Relaxed structures from a DFT study of the Ru vacancy at the basal ⟨a⟩ edge dislocation in Ru (P63/mmc)

They can include metastable forms and reference structures, such as a clean host or a free molecule. Learned potentials proposed many of the starting structures, and made any amorphous part.

The defect in the dipole's cell (Ru743), relaxed in PBEsol with the first 504 atoms held:
743
Lattice="41.8698 0 0 0.0729 25.5336 2.3305 0 0 9.3219" pbc="T T T"
Ru 9.901 5.577 0.554
Ru 4.471 1.298 0.74
Ru 15.733 1.311 0.733
Ru 7.262 1.406 0.698
Ru 10.095 1.443 0.69
Ru 12.938 1.419 0.696
Ru 4.173 5.471 0.749
Ru 16.022 5.474 0.738
Ru 7.103 5.578 0.681
Ru 13.245 5.621 0.669
Ru 24.102 0.865 0.804
Ru 37.989 0.869 0.803
Ru 21.319 1.009 0.784
Ru 40.768 1.008 0.784
Ru 1.676 1.15 0.764
Ru 18.534 1.159 0.763
Ru 29.698 4.915 0.788
Ru 32.416 4.92 0.789
Ru 26.981 4.971 0.786
Ru 35.134 4.976 0.785
Ru 24.264 5.072 0.781
Ru 37.849 5.077 0.781
Ru 21.541 5.201 0.775
Ru 40.57 5.202 0.775
Ru 1.43 5.335 0.768
Ru 18.815 5.339 0.767
Ru 8.628 3.496 1.405
Ru 11.547 3.532 1.365
Ru 0.19 3.17 1.537
Ru 20.036 3.173 1.536
Ru 2.963 3.311 1.514
Ru 17.249 3.324 1.504
Ru 5.788 3.47 1.456
Ru 14.428 3.473 1.461
Ru 31.063 7.032 1.546
Ru 25.691 7.139 1.548
Ru 28.376 7.061 1.546
Ru 33.751 7.065 1.547
Ru 36.436 7.144 1.549
Ru 28.304 2.821 1.577
Ru 33.801 2.825 1.576
Ru 25.554 2.906 1.566
Ru 36.548 2.911 1.566
Ru 22.799 3.031 1.552
Ru 39.3 3.033 1.553
Ru 23.013 7.254 1.551
Ru 39.115 7.257 1.551
Ru 20.35 7.39 1.56
Ru 41.782 7.389 1.557
Ru 2.553 7.53 1.575
Ru 17.712 7.539 1.58
Ru 5.15 7.698 1.622
Ru 15.136 7.723 1.636
Ru 20.576 11.691 1.563
Ru 41.578 11.687 1.561
Ru 2.316 11.837 1.58
Ru 17.971 11.848 1.583
Ru 4.92 11.984 1.602
Ru 15.368 11.998 1.605
Ru 7.533 12.089 1.621
Ru 10.146 12.115 1.636
Ru 12.755 12.094 1.623
Ru 2.19 16.139 1.56
Ru 18.112 16.15 1.561
Ru 4.835 16.262 1.568
Ru 7.493 16.35 1.574
Ru 15.468 16.273 1.569
Ru 10.153 16.38 1.577
Ru 12.812 16.356 1.575
Ru 7.663 7.888 1.708
Ru 12.62 7.874 1.74
Ru 10.159 7.818 1.769
Ru 11.422 5.6 2.842
Ru 8.68 5.588 2.918
Ru 8.665 1.425 3.028
Ru 11.523 1.447 3.008
Ru 14.332 1.374 3.049
Ru 5.598 5.536 3.048
Ru 22.711 0.936 3.125
Ru 39.378 0.937 3.123
Ru 0.287 1.079 3.105
Ru 19.927 1.083 3.104
Ru 3.072 1.224 3.084
Ru 17.135 1.235 3.081
Ru 5.876 1.366 3.051
Ru 28.34 4.937 3.118
Ru 31.057 4.91 3.119
Ru 33.775 4.941 3.117
Ru 25.622 5.018 3.114
Ru 36.492 5.023 3.114
Ru 22.904 5.135 3.109
Ru 39.209 5.138 3.109
Ru 0.062 5.268 3.103
Ru 20.179 5.269 3.102
Ru 2.804 5.402 3.094
Ru 17.424 5.408 3.087
Ru 14.637 5.551 3.055
Ru 23.11 9.389 3.096
Ru 39.031 9.393 3.096
Ru 20.483 9.535 3.108
Ru 41.662 9.532 3.106
Ru 2.405 9.682 3.123
Ru 17.877 9.694 3.126
Ru 20.646 13.848 3.094
Ru 41.514 13.845 3.095
Ru 2.259 13.991 3.11
Ru 18.035 14.002 3.112
Ru 4.883 14.128 3.126
Ru 15.413 14.139 3.127
Ru 7.516 14.218 3.138
Ru 12.781 14.225 3.141
Ru 10.149 14.255 3.145
Ru 2.106 18.274 3.105
Ru 18.208 18.285 3.106
Ru 4.784 18.389 3.108
Ru 15.529 18.399 3.109
Ru 7.47 18.469 3.11
Ru 10.157 18.503 3.111
Ru 12.845 18.476 3.11
Ru 21.185 22.365 3.122
Ru 41.029 22.362 3.119
Ru 1.918 22.499 3.104
Ru 18.419 22.509 3.104
Ru 4.67 22.621 3.091
Ru 15.664 22.633 3.09
Ru 7.418 22.709 3.08
Ru 10.166 22.745 3.076
Ru 12.916 22.717 3.08
Ru 4.992 9.849 3.151
Ru 15.295 9.866 3.158
Ru 7.577 9.971 3.202
Ru 10.145 9.992 3.228
Ru 12.716 9.982 3.209
Ru 10.095 3.496 3.707
Ru 12.965 3.523 3.729
Ru 4.374 3.387 3.818
Ru 15.847 3.402 3.819
Ru 7.219 3.535 3.766
Ru 6.004 24.78 3.836
Ru 14.339 24.794 3.835
Ru 8.776 24.852 3.818
Ru 11.563 24.857 3.816
Ru 29.679 2.797 3.911
Ru 32.426 2.8 3.909
Ru 26.929 2.857 3.902
Ru 35.174 2.863 3.902
Ru 24.178 2.965 3.89
Ru 37.924 2.969 3.89
Ru 21.42 3.101 3.875
Ru 40.679 3.101 3.876
Ru 1.574 3.241 3.858
Ru 18.645 3.248 3.851
Ru 29.719 7.038 3.877
Ru 32.407 7.041 3.877
Ru 27.032 7.095 3.877
Ru 35.094 7.098 3.878
Ru 24.351 7.192 3.88
Ru 37.776 7.198 3.88
Ru 21.679 7.32 3.885
Ru 40.451 7.322 3.884
Ru 1.236 7.458 3.894
Ru 19.028 7.463 3.896
Ru 3.858 7.61 3.922
Ru 16.419 7.627 3.931
Ru 21.881 11.614 3.884
Ru 40.271 11.614 3.884
Ru 1.012 11.762 3.901
Ru 19.273 11.769 3.903
Ru 3.618 11.914 3.922
Ru 16.671 11.926 3.925
Ru 6.225 12.043 3.942
Ru 14.065 12.057 3.946
Ru 0.873 16.07 3.886
Ru 19.427 16.079 3.886
Ru 3.511 16.205 3.895
Ru 16.792 16.215 3.895
Ru 6.163 16.311 3.901
Ru 14.141 16.321 3.902
Ru 8.823 16.374 3.906
Ru 11.482 16.376 3.906
Ru 0.649 20.329 3.881
Ru 19.677 20.339 3.882
Ru 3.369 20.455 3.876
Ru 16.955 20.466 3.876
Ru 6.086 20.557 3.871
Ru 8.803 20.618 3.868
Ru 11.521 20.618 3.868
Ru 14.239 20.567 3.871
Ru 22.684 24.381 3.895
Ru 39.541 24.381 3.892
Ru 0.451 24.524 3.873
Ru 19.899 24.53 3.872
Ru 3.228 24.663 3.855
Ru 17.116 24.674 3.852
Ru 6.408 7.809 3.983
Ru 13.884 7.835 4.021
Ru 8.841 12.116 3.961
Ru 11.449 12.112 3.962
Ru 8.9 7.882 4.086
Ru 11.399 7.853 4.086
Ru 10.269 5.571 5.209
Ru 13.051 5.58 5.301
Ru 21.319 1.009 5.445
Ru 40.768 1.008 5.445
Ru 1.677 1.151 5.426
Ru 18.533 1.158 5.423
Ru 4.471 1.296 5.399
Ru 15.732 1.314 5.398
Ru 7.263 1.408 5.362
Ru 10.099 1.441 5.35
Ru 12.938 1.415 5.354
Ru 29.699 4.918 5.45
Ru 32.417 4.917 5.449
Ru 26.981 4.971 5.446
Ru 35.133 4.976 5.447
Ru 24.264 5.072 5.442
Ru 37.85 5.078 5.442
Ru 21.542 5.2 5.436
Ru 40.57 5.203 5.437
Ru 1.424 5.335 5.429
Ru 18.805 5.34 5.428
Ru 4.2 5.466 5.408
Ru 16.055 5.485 5.403
Ru 6.974 5.611 5.356
Ru 24.429 9.324 5.422
Ru 37.711 9.328 5.423
Ru 21.794 9.461 5.431
Ru 40.349 9.462 5.431
Ru 1.101 9.605 5.444
Ru 19.177 9.613 5.447
Ru 0.951 13.918 5.433
Ru 19.341 13.926 5.434
Ru 3.57 14.062 5.449
Ru 0.77 18.21 5.434
Ru 19.542 18.219 5.433
Ru 3.444 18.335 5.437
Ru 16.87 18.346 5.438
Ru 6.126 18.435 5.439
Ru 14.188 18.442 5.44
Ru 8.813 18.493 5.441
Ru 11.502 18.498 5.441
Ru 0.54 22.431 5.442
Ru 19.799 22.439 5.442
Ru 3.295 22.563 5.428
Ru 17.041 22.574 5.428
Ru 6.044 22.671 5.416
Ru 8.793 22.734 5.408
Ru 11.54 22.739 5.406
Ru 14.29 22.681 5.415
Ru 24.102 0.865 5.465
Ru 37.99 0.869 5.463
Ru 3.703 9.761 5.466
Ru 16.585 9.782 5.469
Ru 6.28 9.925 5.505
Ru 14.003 9.938 5.516
Ru 16.725 14.076 5.45
Ru 6.198 14.183 5.463
Ru 8.833 14.246 5.474
Ru 14.098 14.19 5.466
Ru 11.465 14.251 5.474
Ru 8.864 9.995 5.552
Ru 11.425 9.997 5.553
Ru 8.654 3.524 6.037
Ru 5.778 3.46 6.131
Ru 11.563 3.492 6.06
Ru 14.411 3.491 6.104
Ru 10.173 24.868 6.145
Ru 28.303 2.821 6.237
Ru 33.8 2.825 6.238
Ru 25.555 2.905 6.227
Ru 36.549 2.911 6.227
Ru 22.8 3.03 6.213
Ru 39.301 3.033 6.214
Ru 0.189 3.17 6.199
Ru 20.034 3.174 6.195
Ru 2.968 3.313 6.171
Ru 17.253 3.323 6.17
Ru 31.063 7.032 6.207
Ru 25.691 7.139 6.209
Ru 28.375 7.061 6.207
Ru 33.75 7.065 6.208
Ru 36.436 7.144 6.209
Ru 23.013 7.254 6.212
Ru 39.115 7.258 6.212
Ru 20.35 7.39 6.219
Ru 41.782 7.389 6.219
Ru 2.556 7.528 6.234
Ru 17.717 7.541 6.242
Ru 20.576 11.691 6.224
Ru 41.578 11.687 6.222
Ru 2.316 11.837 6.241
Ru 17.971 11.849 6.244
Ru 2.19 16.139 6.221
Ru 18.112 16.15 6.222
Ru 4.835 16.262 6.229
Ru 7.493 16.349 6.235
Ru 15.468 16.273 6.23
Ru 10.152 16.38 6.238
Ru 12.812 16.356 6.235
Ru 2.01 20.394 6.209
Ru 18.316 20.404 6.209
Ru 4.727 20.509 6.204
Ru 15.597 20.52 6.204
Ru 7.445 20.594 6.2
Ru 10.162 20.626 6.198
Ru 12.879 20.6 6.2
Ru 21.291 24.456 6.213
Ru 40.931 24.453 6.213
Ru 1.84 24.595 6.194
Ru 18.507 24.604 6.193
Ru 4.617 24.726 6.174
Ru 15.727 24.736 6.174
Ru 7.388 24.823 6.159
Ru 12.949 24.831 6.153
Ru 5.148 7.696 6.282
Ru 15.139 7.734 6.302
Ru 4.92 11.984 6.263
Ru 15.369 11.998 6.266
Ru 7.533 12.088 6.28
Ru 10.145 12.115 6.297
Ru 12.755 12.094 6.286
Ru 10.139 7.82 6.431
Ru 7.669 7.877 6.381
Ru 12.633 7.89 6.387
Ru 8.727 5.606 7.514
Ru 11.46 5.591 7.553
Ru 3.073 1.223 7.745
Ru 17.135 1.237 7.741
Ru 5.872 1.363 7.715
Ru 8.673 1.441 7.674
Ru 11.529 1.432 7.689
Ru 14.325 1.382 7.705
Ru 5.578 5.539 7.727
Ru 14.614 5.551 7.693
Ru 7.418 22.709 7.742
Ru 10.167 22.744 7.737
Ru 12.915 22.716 7.74
Ru 22.712 0.935 7.785
Ru 39.378 0.937 7.785
Ru 0.286 1.079 7.766
Ru 19.926 1.083 7.765
Ru 28.34 4.937 7.779
Ru 31.057 4.91 7.78
Ru 33.775 4.941 7.779
Ru 25.622 5.018 7.775
Ru 36.492 5.023 7.775
Ru 22.904 5.135 7.77
Ru 39.209 5.138 7.77
Ru 0.06 5.268 7.764
Ru 20.178 5.269 7.763
Ru 2.807 5.401 7.752
Ru 17.427 5.41 7.752
Ru 23.109 9.389 7.757
Ru 39.031 9.393 7.757
Ru 20.483 9.535 7.768
Ru 41.662 9.532 7.768
Ru 2.405 9.682 7.783
Ru 17.878 9.694 7.788
Ru 4.992 9.846 7.812
Ru 15.296 9.871 7.82
Ru 20.646 13.849 7.755
Ru 41.515 13.844 7.756
Ru 2.259 13.991 7.771
Ru 18.035 14.002 7.772
Ru 4.883 14.127 7.786
Ru 15.413 14.14 7.789
Ru 7.516 14.219 7.8
Ru 12.781 14.225 7.801
Ru 10.149 14.255 7.806
Ru 2.105 18.275 7.767
Ru 18.207 18.285 7.767
Ru 4.785 18.389 7.769
Ru 15.53 18.399 7.77
Ru 7.469 18.47 7.771
Ru 10.158 18.503 7.772
Ru 12.845 18.476 7.771
Ru 21.182 22.366 7.782
Ru 41.028 22.362 7.781
Ru 1.919 22.499 7.765
Ru 18.419 22.508 7.765
Ru 4.671 22.622 7.751
Ru 15.664 22.633 7.752
Ru 7.572 9.978 7.861
Ru 10.147 9.992 7.889
Ru 12.711 9.979 7.872
Ru 7.233 3.523 8.403
Ru 10.09 3.501 8.373
Ru 12.978 3.547 8.415
Ru 21.419 3.101 8.536
Ru 40.678 3.101 8.538
Ru 1.576 3.241 8.517
Ru 18.647 3.249 8.515
Ru 4.365 3.387 8.488
Ru 15.836 3.402 8.469
Ru 29.719 7.039 8.538
Ru 32.407 7.04 8.538
Ru 27.032 7.094 8.539
Ru 35.094 7.1 8.539
Ru 24.351 7.193 8.541
Ru 37.776 7.197 8.541
Ru 21.679 7.32 8.545
Ru 40.451 7.322 8.545
Ru 21.881 11.613 8.545
Ru 40.271 11.614 8.545
Ru 0.873 16.071 8.547
Ru 19.428 16.078 8.547
Ru 0.649 20.33 8.542
Ru 19.678 20.338 8.543
Ru 3.37 20.455 8.537
Ru 16.956 20.466 8.537
Ru 6.086 20.557 8.532
Ru 8.803 20.615 8.529
Ru 11.521 20.622 8.529
Ru 14.238 20.566 8.532
Ru 0.45 24.524 8.534
Ru 19.899 24.531 8.533
Ru 3.229 24.663 8.515
Ru 17.116 24.675 8.513
Ru 6.003 24.781 8.498
Ru 8.778 24.85 8.479
Ru 14.338 24.793 8.495
Ru 11.565 24.858 8.479
Ru 29.678 2.797 8.571
Ru 32.425 2.8 8.572
Ru 26.929 2.857 8.563
Ru 35.175 2.863 8.563
Ru 24.178 2.964 8.551
Ru 37.923 2.969 8.551
Ru 1.237 7.458 8.554
Ru 19.03 7.463 8.559
Ru 3.858 7.607 8.583
Ru 16.42 7.631 8.595
Ru 1.012 11.762 8.562
Ru 19.273 11.769 8.564
Ru 3.618 11.912 8.583
Ru 16.671 11.928 8.587
Ru 6.224 12.047 8.604
Ru 8.841 12.112 8.62
Ru 11.449 12.118 8.625
Ru 14.064 12.053 8.607
Ru 3.511 16.204 8.556
Ru 16.792 16.216 8.557
Ru 6.163 16.312 8.562
Ru 14.141 16.32 8.564
Ru 8.823 16.373 8.567
Ru 11.483 16.377 8.567
Ru 22.684 24.38 8.554
Ru 39.541 24.382 8.554
Ru 6.411 7.811 8.66
Ru 13.888 7.837 8.66
Ru 8.905 7.877 8.739
Ru 11.405 7.865 8.753
Ru 24.429 9.323 10.083
Ru 37.71 9.328 10.084
Ru 21.794 9.461 10.093
Ru 40.349 9.461 10.092
Ru 1.102 9.605 10.105
Ru 19.177 9.613 10.107
Ru 3.701 9.763 10.126
Ru 16.581 9.779 10.133
Ru 0.951 13.918 10.094
Ru 19.341 13.926 10.095
Ru 3.57 14.063 10.11
Ru 16.725 14.075 10.112
Ru 6.198 14.181 10.124
Ru 8.833 14.248 10.134
Ru 11.465 14.249 10.136
Ru 14.098 14.192 10.126
Ru 0.77 18.21 10.094
Ru 19.542 18.219 10.095
Ru 3.444 18.335 10.098
Ru 16.87 18.346 10.099
Ru 6.126 18.434 10.101
Ru 14.188 18.444 10.101
Ru 8.813 18.495 10.102
Ru 11.502 18.497 10.102
Ru 0.54 22.431 10.102
Ru 19.8 22.439 10.104
Ru 3.295 22.563 10.089
Ru 17.041 22.575 10.089
Ru 6.044 22.671 10.077
Ru 8.793 22.735 10.068
Ru 11.541 22.739 10.069
Ru 14.289 22.68 10.076
Ru 6.283 9.923 10.167
Ru 14.004 9.938 10.177
Ru 8.863 10.001 10.21
Ru 11.424 9.991 10.218
Ru 4.617 24.724 10.837
Ru 15.725 24.739 10.833
Ru 7.392 24.823 10.816
Ru 12.953 24.833 10.817
Ru 10.167 24.869 10.807
Ru 2.01 20.394 10.87
Ru 18.316 20.404 10.87
Ru 4.728 20.509 10.865
Ru 15.597 20.52 10.865
Ru 7.445 20.593 10.861
Ru 10.162 20.626 10.859
Ru 12.88 20.6 10.861
Ru 21.292 24.456 10.874
Ru 40.932 24.453 10.874
Ru 1.84 24.595 10.855
Ru 18.506 24.604 10.854
Ru 26.887 0.742 0.813
Ru 29.664 0.655 0.817
Ru 32.428 0.658 0.818
Ru 35.206 0.749 0.812
Ru 28.438 11.318 1.536
Ru 31.073 11.272 1.534
Ru 33.708 11.323 1.537
Ru 25.807 11.409 1.545
Ru 36.34 11.417 1.547
Ru 28.53 15.576 1.519
Ru 33.63 15.579 1.532
Ru 25.957 15.704 1.54
Ru 36.202 15.714 1.543
Ru 23.366 15.859 1.547
Ru 38.799 15.861 1.55
Ru 31.051 2.778 1.577
Ru 23.188 11.545 1.552
Ru 38.961 11.548 1.552
Ru 31.074 15.523 1.562
Ru 20.748 16.007 1.554
Ru 41.421 16.001 1.553
Ru 28.854 17.701 2.989
Ru 33.315 17.73 3.007
Ru 31.042 0.643 3.149
Ru 28.28 0.686 3.148
Ru 33.818 0.695 3.143
Ru 25.492 0.804 3.136
Ru 36.6 0.809 3.136
Ru 28.406 9.18 3.09
Ru 31.068 9.157 3.09
Ru 33.731 9.184 3.091
Ru 25.75 9.269 3.092
Ru 36.387 9.275 3.093
Ru 28.466 13.43 3.072
Ru 31.078 13.382 3.07
Ru 33.689 13.437 3.077
Ru 25.865 13.559 3.078
Ru 36.29 13.565 3.08
Ru 23.26 13.703 3.087
Ru 38.897 13.705 3.089
Ru 26.223 17.871 3.053
Ru 35.953 17.878 3.061
Ru 23.544 18.009 3.088
Ru 38.633 18.012 3.095
Ru 20.883 18.148 3.103
Ru 41.299 18.141 3.103
Ru 23.954 22.225 3.132
Ru 38.259 22.225 3.135
Ru 29.675 21.933 3.191
Ru 32.552 21.9 3.222
Ru 26.77 22.079 3.166
Ru 35.466 22.096 3.152
Ru 29.825 15.475 3.827
Ru 32.333 15.483 3.83
Ru 27.119 11.345 3.87
Ru 29.753 11.267 3.867
Ru 32.393 11.269 3.867
Ru 35.028 11.35 3.873
Ru 24.496 11.473 3.877
Ru 37.652 11.479 3.878
Ru 27.258 15.626 3.851
Ru 34.904 15.635 3.859
Ru 24.674 15.785 3.866
Ru 37.488 15.792 3.869
Ru 22.061 15.933 3.879
Ru 40.106 15.931 3.881
Ru 30.943 19.685 3.908
Ru 28.045 19.941 3.939
Ru 34.294 19.924 3.938
Ru 25.147 20.06 3.896
Ru 37.035 20.066 3.894
Ru 22.41 20.198 3.889
Ru 39.796 20.195 3.889
Ru 31.113 24.025 3.939
Ru 28.307 24.098 3.917
Ru 33.928 24.099 3.913
Ru 25.476 24.24 3.903
Ru 36.752 24.249 3.904
Ru 29.891 17.564 5.315
Ru 32.275 17.58 5.308
Ru 27.077 9.217 5.423
Ru 29.737 9.152 5.423
Ru 32.399 9.153 5.423
Ru 35.06 9.223 5.423
Ru 29.767 13.382 5.401
Ru 32.387 13.385 5.4
Ru 27.16 13.481 5.398
Ru 34.994 13.496 5.402
Ru 24.56 13.627 5.41
Ru 37.596 13.631 5.412
Ru 21.955 13.776 5.422
Ru 40.204 13.775 5.424
Ru 27.393 17.749 5.37
Ru 34.774 17.769 5.398
Ru 24.84 17.933 5.411
Ru 37.333 17.936 5.418
Ru 22.21 18.078 5.428
Ru 39.971 18.076 5.43
Ru 26.887 0.741 5.473
Ru 29.666 0.652 5.476
Ru 32.43 0.655 5.473
Ru 35.21 0.751 5.471
Ru 31.091 21.82 5.508
Ru 28.19 22.015 5.512
Ru 34.056 22.016 5.492
Ru 25.342 22.152 5.469
Ru 36.868 22.159 5.473
Ru 22.563 22.295 5.457
Ru 39.652 22.293 5.454
Ru 31.052 2.777 6.238
Ru 28.434 11.3 6.202
Ru 31.073 11.268 6.199
Ru 33.713 11.307 6.204
Ru 25.805 11.405 6.205
Ru 36.342 11.412 6.207
Ru 23.188 11.544 6.212
Ru 38.962 11.547 6.213
Ru 28.507 15.533 6.175
Ru 31.083 15.477 6.162
Ru 33.648 15.552 6.181
Ru 25.945 15.695 6.193
Ru 36.216 15.706 6.2
Ru 23.359 15.857 6.207
Ru 38.805 15.86 6.209
Ru 20.747 16.006 6.213
Ru 41.423 16.001 6.214
Ru 26.546 20.011 6.23
Ru 35.662 20.015 6.245
Ru 23.769 20.133 6.224
Ru 38.432 20.133 6.222
Ru 21.038 20.268 6.215
Ru 41.16 20.262 6.216
Ru 32.511 24.05 6.243
Ru 26.877 24.169 6.238
Ru 35.354 24.178 6.239
Ru 24.077 24.313 6.227
Ru 38.15 24.316 6.225
Ru 29.344 19.854 6.299
Ru 32.871 19.876 6.284
Ru 29.723 24.026 6.268
Ru 31.052 17.648 7.598
Ru 28.464 13.434 7.735
Ru 31.077 13.392 7.732
Ru 33.689 13.441 7.737
Ru 25.858 13.55 7.736
Ru 36.295 13.559 7.74
Ru 23.257 13.7 7.748
Ru 38.9 13.702 7.75
Ru 28.638 17.64 7.657
Ru 33.515 17.653 7.681
Ru 26.127 17.848 7.715
Ru 36.032 17.861 7.731
Ru 31.048 0.645 7.809
Ru 28.275 0.689 7.802
Ru 33.815 0.699 7.808
Ru 25.492 0.803 7.798
Ru 36.602 0.812 7.796
Ru 28.407 9.18 7.754
Ru 31.068 9.15 7.753
Ru 33.73 9.184 7.755
Ru 25.751 9.268 7.754
Ru 36.387 9.274 7.755
Ru 23.527 18.008 7.752
Ru 38.651 18.007 7.754
Ru 20.879 18.147 7.763
Ru 41.302 18.142 7.765
Ru 32.602 21.972 7.836
Ru 26.753 22.09 7.814
Ru 35.462 22.093 7.821
Ru 23.954 22.223 7.797
Ru 38.265 22.228 7.792
Ru 29.683 21.891 7.881
Ru 27.119 11.348 8.533
Ru 29.753 11.278 8.529
Ru 32.392 11.28 8.53
Ru 35.027 11.356 8.535
Ru 24.495 11.473 8.539
Ru 37.652 11.478 8.54
Ru 29.802 15.51 8.492
Ru 32.352 15.516 8.494
Ru 27.231 15.604 8.52
Ru 34.922 15.622 8.525
Ru 24.659 15.778 8.532
Ru 37.504 15.783 8.537
Ru 22.055 15.931 8.542
Ru 40.111 15.93 8.543
Ru 39.792 20.196 8.55
Ru 27.915 19.926 8.585
Ru 34.189 19.972 8.584
Ru 25.165 20.073 8.559
Ru 37.065 20.071 8.56
Ru 22.399 20.199 8.55
Ru 31.119 24.028 8.598
Ru 28.305 24.091 8.572
Ru 33.941 24.117 8.574
Ru 25.476 24.243 8.566
Ru 36.754 24.249 8.563
Ru 31.421 19.869 8.701
Ru 29.9 17.643 9.953
Ru 32.247 17.621 9.996
Ru 27.391 17.751 10.035
Ru 34.765 17.77 10.033
Ru 27.078 9.219 10.085
Ru 29.737 9.154 10.084
Ru 32.399 9.157 10.084
Ru 35.059 9.223 10.086
Ru 29.775 13.412 10.063
Ru 32.378 13.421 10.066
Ru 27.164 13.489 10.069
Ru 34.989 13.496 10.07
Ru 24.562 13.626 10.074
Ru 37.593 13.633 10.077
Ru 21.956 13.776 10.084
Ru 40.203 13.775 10.085
Ru 24.844 17.934 10.082
Ru 37.33 17.942 10.088
Ru 22.209 18.078 10.09
Ru 39.969 18.074 10.094
Ru 25.349 22.158 10.14
Ru 36.874 22.161 10.133
Ru 22.561 22.295 10.117
Ru 39.651 22.294 10.117
Ru 31.119 21.912 10.212
Ru 28.164 22.015 10.156
Ru 34.05 22.042 10.169
Ru 29.344 19.893 10.934
Ru 32.864 19.897 10.94
Ru 26.557 20.014 10.903
Ru 35.651 20.019 10.891
Ru 23.77 20.133 10.883
Ru 38.43 20.133 10.887
Ru 21.038 20.267 10.877
Ru 41.159 20.261 10.876
Ru 32.521 24.046 10.931
Ru 29.704 24.059 10.918
Ru 26.878 24.173 10.904
Ru 35.355 24.187 10.901
Ru 24.074 24.314 10.888
Ru 38.152 24.318 10.887
